Relaxed crystal structures

Ag (P63/mmc), relaxed in r2SCAN:
{"group": "P6_3/mmc", "cell": {"a": 2.904, "c": 4.75}, "sites": [["Ag", "2c", "1/3", "2/3", 0.25]]}

SmAgSi (P-62m), relaxed in r2SCAN:
{"group": "P-62m", "cell": {"a": 7.143, "c": 4.266}, "sites": [["Sm", "3f", 0.4165, 0, 0], ["Ag", "3g", 0.7518, 0, 0.5], ["Si", "1a", 0, 0, 0], ["Si", "2d", "1/3", "2/3", 0.5]]}
